Relaxed point defects in Al2GaInN4 (I-4)

Each is one defect in a periodic cell, named by the atoms that it adds and removes. Nearby atoms may have rearranged, and its site needn't be the most stable one. Unless it was free, the lattice is the bulk crystal's, which may come from another functional.

Be in place of one Al atom (Al19BeGa10In10N40, charge -1), loosely relaxed in r2SCAN:
80
Lattice="-4.5669 0 9.0399 -9.1339 4.5669 0 -6.8504 -6.8504 -4.52" pbc="T T T"
Al -6.852 -6.818 -4.493
N -10.413 -3.504 -3.456
N -7.803 -5.586 -3.419
Al -11.42 -4.561 -2.262
Be -6.844 -4.565 -2.263
Al -11.414 -0.005 -2.259
In -9.092 -2.33 -2.247
In -13.742 -2.241 -2.246
N -10.354 -5.567 -1.067
N -12.491 -3.559 -1.075
N -7.868 -3.616 -1.098
N -14.965 -0.951 -1.103
N -10.342 -1.013 -1.076
N -5.781 -1.003 -1.063
N -12.477 1.001 -1.063
N -7.914 1.001 -1.064
Al -13.704 -4.562 -0.008
Al -9.103 -4.564 -0.026
Ga -11.418 -2.284 -0.008
Ga -6.857 -2.324 -0.033
Ga -15.976 -2.246 -0.035
Al -13.731 -0.001 -0.026
Al -9.132 -0.01 -0.004
Al -4.563 -0.003 -0.001
Ga -11.421 2.286 0.002
Ga -6.851 2.289 0.005
N -10.129 -3.352 1.054
N -14.704 -3.34 1.055
N -5.565 -3.346 1.072
N -17.267 -1.221 1.068
N -12.709 -1.218 1.053
N -8.134 -1.233 1.058
N -3.557 -1.21 1.075
N -10.135 1.211 1.064
N -5.569 1.218 1.065
N -8.132 3.347 1.066
In -6.852 -0.013 2.249
In -2.241 0.04 2.247
In -11.412 -4.568 2.257
Al -18.265 -2.279 2.262
Al -13.701 -2.283 2.255
Al -9.136 -2.29 2.261
Al -4.562 -2.281 2.259
In -15.989 0.002 2.264
In -11.422 -0.012 2.259
Al -9.136 2.283 2.258
N -12.635 -3.284 3.446
N -10.195 -5.851 3.454
N -17.2 -3.283 3.457
N -8.077 -3.287 3.465
N -14.763 -1.282 3.457
N -10.203 -1.295 3.463
N -5.632 -1.285 3.459
N -12.633 1.281 3.457
N -8.069 1.274 3.451
N -10.197 3.284 3.454
Al -15.981 -2.282 4.529
Al -11.415 -2.317 4.546
Al -6.856 -2.285 4.526
Ga -13.695 -0.004 4.528
Ga -9.135 -0.009 4.524
Ga -4.562 0.004 4.516
Al -11.412 2.289 4.517
Ga -13.661 -4.576 4.552
Ga -9.17 -4.56 4.558
N -10.466 -3.551 5.625
N -16.985 -1.065 5.587
N -12.417 -1.067 5.587
N -7.859 -1.073 5.597
N -14.98 1.066 5.589
N -10.414 1.066 5.587
N -5.855 1.064 5.582
N -12.417 3.503 5.586
In -9.174 -2.327 6.769
Al -11.414 -0.004 6.782
Al -6.855 -0.002 6.786
In -13.701 2.292 6.789
In -9.124 2.29 6.781
N -5.782 -0.991 7.986
N -7.909 1.005 7.982

Be in place of one Al atom (Al19BeGa10In10N40, charge +1), loosely relaxed in r2SCAN:
80
Lattice="-4.5669 0 9.0399 -9.1339 4.5669 0 -6.8504 -6.8504 -4.52" pbc="T T T"
N -7.435 -5.197 -3.578
N -10.402 -3.492 -3.449
Al -11.424 -4.55 -2.267
Al -11.407 -0.013 -2.261
In -9.098 -2.326 -2.214
In -13.737 -2.239 -2.214
Be -6.842 -4.545 -1.95
N -10.333 -5.542 -1.075
N -12.491 -3.564 -1.067
N -10.346 -1.011 -1.067
N -5.788 -1.01 -1.067
N -12.484 0.998 -1.065
N -7.911 0.997 -1.056
N -7.868 -3.591 -1.029
N -14.942 -0.948 -1.036
Al -9.106 -4.551 0.016
Ga -15.965 -2.251 -0.004
Ga -11.421 -2.282 -0.003
Ga -6.862 -2.292 0.027
Al -13.713 0.011 0.02
Al -9.135 -0.012 0.005
Al -4.552 0.019 0.014
Ga -11.395 2.295 0.018
Ga -6.844 2.289 0.002
N -14.716 -3.35 1.044
N -10.138 -3.347 1.063
N -5.553 -3.316 1.091
N -17.247 -1.215 1.062
N -12.696 -1.204 1.054
N -8.145 -1.227 1.091
N -3.521 -1.178 1.086
N -10.141 1.206 1.071
N -5.572 1.216 1.07
N -8.125 3.371 1.07
In -11.428 -4.576 2.219
Al -18.228 -2.309 2.216
Al -13.734 -2.256 2.212
Al -9.127 2.284 2.246
Al -9.152 -2.3 2.281
Al -4.549 -2.273 2.287
In -15.988 0.015 2.272
In -11.411 -0.028 2.281
In -6.856 -0.005 2.269
In -2.25 0.053 2.298
N -10.161 -5.874 3.353
N -12.682 -3.271 3.352
N -10.179 3.317 3.428
N -17.19 -3.292 3.454
N -8.109 -3.303 3.505
N -10.222 -1.351 3.521
N -14.769 -1.271 3.454
N -5.64 -1.29 3.469
N -12.619 1.274 3.462
N -8.094 1.264 3.459
Ga -9.163 -4.663 4.486
Ga -13.682 -4.475 4.485
Al -15.982 -2.278 4.523
Al -11.535 -2.343 4.487
Al -6.857 -2.3 4.541
Al -20.439 -2.237 4.484
Ga -13.697 -0.003 4.529
Ga -9.155 -0.018 4.533
Ga -4.564 -0.011 4.516
Al -11.406 2.284 4.51
Al -6.865 2.28 4.506
N -10.863 -3.961 5.47
N -17.001 -1.069 5.594
N -12.421 -1.094 5.594
N -7.883 -1.095 5.618
N -5.865 1.041 5.564
N -14.973 1.068 5.604
N -10.41 1.07 5.589
N -12.41 3.494 5.563
In -9.145 -2.303 6.838
Al -11.426 -0.001 6.771
Al -6.842 0.001 6.801
In -13.687 2.297 6.795
In -9.117 2.284 6.785
N -5.761 -0.954 8.028
N -7.877 1.014 8.013

Be in place of one Al atom (Al19BeGa10In10N40, charge +3, atomic moments summing to 1.4 μB), loosely relaxed in r2SCAN:
80
Lattice="-4.5669 0 9.0399 -9.1339 4.5669 0 -6.8504 -6.8504 -4.52" pbc="T T T"
N -10.449 -3.471 -3.463
N -7.233 -6.317 -3.192
N -15.596 -2.813 -3.18
Al -11.419 -4.565 -2.276
In -9.123 -2.283 -2.254
Al -11.402 0.024 -2.266
In -13.605 -2.183 -2.159
Al -6.714 -4.551 -2.136
N -10.355 -5.55 -1.083
N -12.475 -3.569 -1.088
N -7.919 -3.611 -1.093
N -10.341 -0.988 -1.075
N -5.776 -1.014 -1.079
N -12.453 1.029 -1.064
N -7.906 1.007 -1.079
N -14.854 -0.986 -0.959
Ga -6.587 2.063 -0.242
Al -13.695 -4.554 -0.022
Al -9.133 -4.571 0.005
Ga -15.988 -2.257 0.049
Ga -11.382 -2.266 0.008
Ga -6.846 -2.284 0.002
Al -9.124 0.005 0.006
Al -4.539 -0.048 -0.013
Ga -11.367 2.329 -0.034
Al -13.645 0.053 0.055
N -10.138 -3.353 1.051
N -14.677 -3.329 1.054
N -5.572 -3.327 1.07
N -17.278 -1.215 1.077
N -12.651 -1.2 1.069
N -8.139 -1.229 1.05
N -3.536 -1.226 1.056
N -5.544 1.186 1.059
N -10.085 1.285 1.055
In -11.418 -4.579 2.225
Al -18.307 -2.281 2.234
Al -13.689 -2.238 2.23
Al -9.141 -2.295 2.254
Al -4.578 -2.288 2.265
In -15.993 0.018 2.257
In -11.388 0.019 2.266
In -6.877 -0.013 2.254
In -2.372 -0.084 2.366
Al -9.265 2.281 2.382
N -10.252 -5.892 3.435
N -17.21 -3.294 3.436
N -12.643 -3.299 3.44
N -14.775 -1.289 3.44
N -5.643 -1.276 3.441
N -12.639 1.279 3.446
N -8.072 1.323 3.422
N -8.097 -3.302 3.458
N -10.206 -1.298 3.453
N -10.247 3.288 3.565
Ga -13.971 -4.345 4.275
Ga -9.184 -4.596 4.479
Al -11.429 -2.294 4.523
Al -6.863 -2.294 4.502
Al -16.016 -2.235 4.503
Ga -13.708 -0.006 4.505
Ga -9.139 -0.027 4.503
Ga -4.6 -0.01 4.518
Al -11.468 2.255 4.562
N -10.459 -3.559 5.578
N -12.434 -1.081 5.569
N -7.856 -1.061 5.569
N -17.012 -1.044 5.569
N -10.429 1.03 5.576
N -14.983 1.061 5.565
N -5.862 1.079 5.55
N -12.448 3.501 5.577
Al -6.833 0.003 6.741
In -9.134 2.28 6.652
In -9.125 -2.3 6.752
Al -11.42 -0.051 6.75
In -13.722 2.287 6.76
N -5.746 -0.944 7.951
N -7.917 1.009 7.958
Be -4.578 0.013 8.612

Be in place of one Al atom (Al19BeGa10In10N40, atomic moments summing to 0.8 μB), loosely relaxed in r2SCAN:
80
Lattice="-4.5669 0 9.0399 -9.1339 4.5669 0 -6.8504 -6.8504 -4.52" pbc="T T T"
N -10.411 -3.501 -3.451
N -7.764 -5.536 -3.446
Al -11.422 -4.557 -2.261
Al -11.41 -0.007 -2.257
In -9.097 -2.322 -2.237
In -13.734 -2.245 -2.236
Be -6.848 -4.57 -2.145
N -10.343 -5.558 -1.068
N -12.49 -3.561 -1.068
N -7.867 -3.608 -1.084
N -14.959 -0.952 -1.085
N -10.343 -1.01 -1.069
N -5.784 -1.009 -1.064
N -12.482 0.999 -1.063
N -7.911 1.002 -1.058
Al -9.103 -4.558 -0.008
Ga -15.971 -2.25 -0.015
Ga -11.418 -2.282 -0.006
Ga -6.86 -2.315 -0.01
Al -13.723 0 -0.008
Al -9.132 -0.008 0.001
Al -4.564 0.004 0.005
Ga -11.414 2.286 0.007
Ga -6.848 2.289 0.008
N -14.704 -3.343 1.059
N -10.131 -3.349 1.059
N -5.555 -3.333 1.078
N -17.26 -1.216 1.072
N -12.704 -1.216 1.058
N -8.134 -1.23 1.067
N -3.54 -1.194 1.079
N -10.137 1.212 1.068
N -5.569 1.217 1.069
N -8.129 3.352 1.071
In -11.417 -4.571 2.242
Al -18.256 -2.285 2.256
Al -13.706 -2.277 2.251
Al -9.139 -2.29 2.265
Al -4.556 -2.275 2.273
In -15.981 0.006 2.267
In -11.421 -0.01 2.265
In -6.854 -0.008 2.257
In -2.242 0.047 2.271
Al -9.131 2.283 2.258
N -10.193 -5.851 3.437
N -12.642 -3.288 3.433
N -10.189 3.298 3.448
N -17.198 -3.282 3.461
N -8.079 -3.289 3.471
N -14.761 -1.278 3.46
N -10.205 -1.303 3.474
N -5.633 -1.282 3.464
N -12.627 1.285 3.462
N -8.076 1.272 3.457
Ga -9.148 -4.593 4.528
Ga -13.685 -4.547 4.528
Al -20.522 -2.264 4.527
Al -15.98 -2.28 4.53
Al -11.448 -2.303 4.525
Al -6.853 -2.288 4.53
Ga -13.695 0 4.531
Ga -9.141 -0.005 4.528
Ga -4.562 0 4.519
Al -11.409 2.292 4.52
Al -6.857 2.287 4.513
N -10.496 -3.594 5.587
N -16.987 -1.065 5.591
N -12.419 -1.069 5.592
N -7.875 -1.086 5.605
N -14.978 1.069 5.594
N -10.413 1.07 5.591
N -5.859 1.053 5.577
N -12.415 3.506 5.584
In -9.177 -2.33 6.793
Al -11.418 0.001 6.782
Al -6.856 -0.005 6.792
In -13.694 2.29 6.79
In -9.126 2.292 6.785
N -5.78 -0.986 7.995
N -7.905 1.005 7.989

Be in place of one Al atom (Al19BeGa10In10N40, charge +2, atomic moments summing to 0.7 μB), loosely relaxed in r2SCAN:
80
Lattice="-4.5669 0 9.0399 -9.1339 4.5669 0 -6.8504 -6.8504 -4.52" pbc="T T T"
N -7.75 -5.407 -3.618
N -10.464 -3.448 -3.469
Al -11.419 -4.561 -2.282
In -13.755 -2.341 -2.316
In -9.14 -2.264 -2.269
Al -6.789 -4.456 -2.213
Al -11.416 -0.014 -2.245
N -10.296 -5.571 -1.135
N -12.485 -3.577 -1.081
N -7.927 -3.548 -1.066
N -14.914 -1.002 -1.107
N -10.37 -1.036 -1.054
N -5.775 -0.97 -1.056
N -12.482 0.983 -1.072
N -7.92 0.966 -1.082
Ga -15.926 -2.306 -0.059
Al -13.664 -4.582 0.012
Al -9.138 -4.565 -0.018
Ga -11.44 -2.32 0.009
Ga -6.843 -2.261 -0.002
Al -13.694 -0.007 -0.017
Al -9.139 -0.027 -0.003
Al -4.541 0.01 0.006
Ga -11.405 2.215 0.014
Ga -6.854 2.216 -0.017
Be -9.149 3.965 -0.017
N -5.56 -3.338 1.038
N -17.23 -1.204 1.024
N -12.71 -1.226 1.041
N -3.527 -1.219 1.042
N -5.55 1.217 1.047
N -8.133 3.228 1.038
N -14.697 -3.359 1.06
N -10.144 -3.412 1.124
N -8.133 -1.236 1.061
N -10.135 1.169 1.077
Al -18.036 -2.511 1.978
Al -13.716 -2.254 2.232
Al -4.548 -2.278 2.237
In -15.967 0.03 2.244
In -11.423 -0.036 2.249
In -6.844 -0.004 2.24
In -2.206 0.006 2.171
Al -9.14 -2.276 2.26
Al -9.115 2.214 2.263
In -11.435 -4.576 2.409
N -17.25 -3.268 3.436
N -12.65 -3.198 3.449
N -14.794 -1.275 3.433
N -5.609 -1.273 3.435
N -12.641 1.261 3.424
N -10.176 3.285 3.416
N -8.055 -3.263 3.451
N -10.182 -1.279 3.461
N -8.034 1.262 3.476
Ga -13.791 -4.408 4.448
Al -11.402 2.236 4.448
N -11.391 -5.813 4.466
Al -6.807 -2.251 4.526
Al -16.021 -2.241 4.491
Al -11.421 -2.22 4.526
Ga -13.71 -0.006 4.496
Ga -9.104 -0.009 4.517
Ga -4.541 0.015 4.472
Ga -9.016 -4.315 4.729
N -12.428 3.462 5.524
N -10.388 -3.38 5.642
N -17.042 -1.057 5.571
N -12.436 -1.043 5.582
N -7.8 -1.037 5.597
N -14.999 1.036 5.567
N -10.41 1.059 5.568
N -5.767 1.059 5.625
In -13.692 2.221 6.745
In -9.062 -2.192 6.848
Al -11.414 -0.003 6.768
Al -6.771 -0.018 6.821
In -9.103 2.233 6.754
N -5.751 -1.105 7.994
N -7.865 1.018 7.99
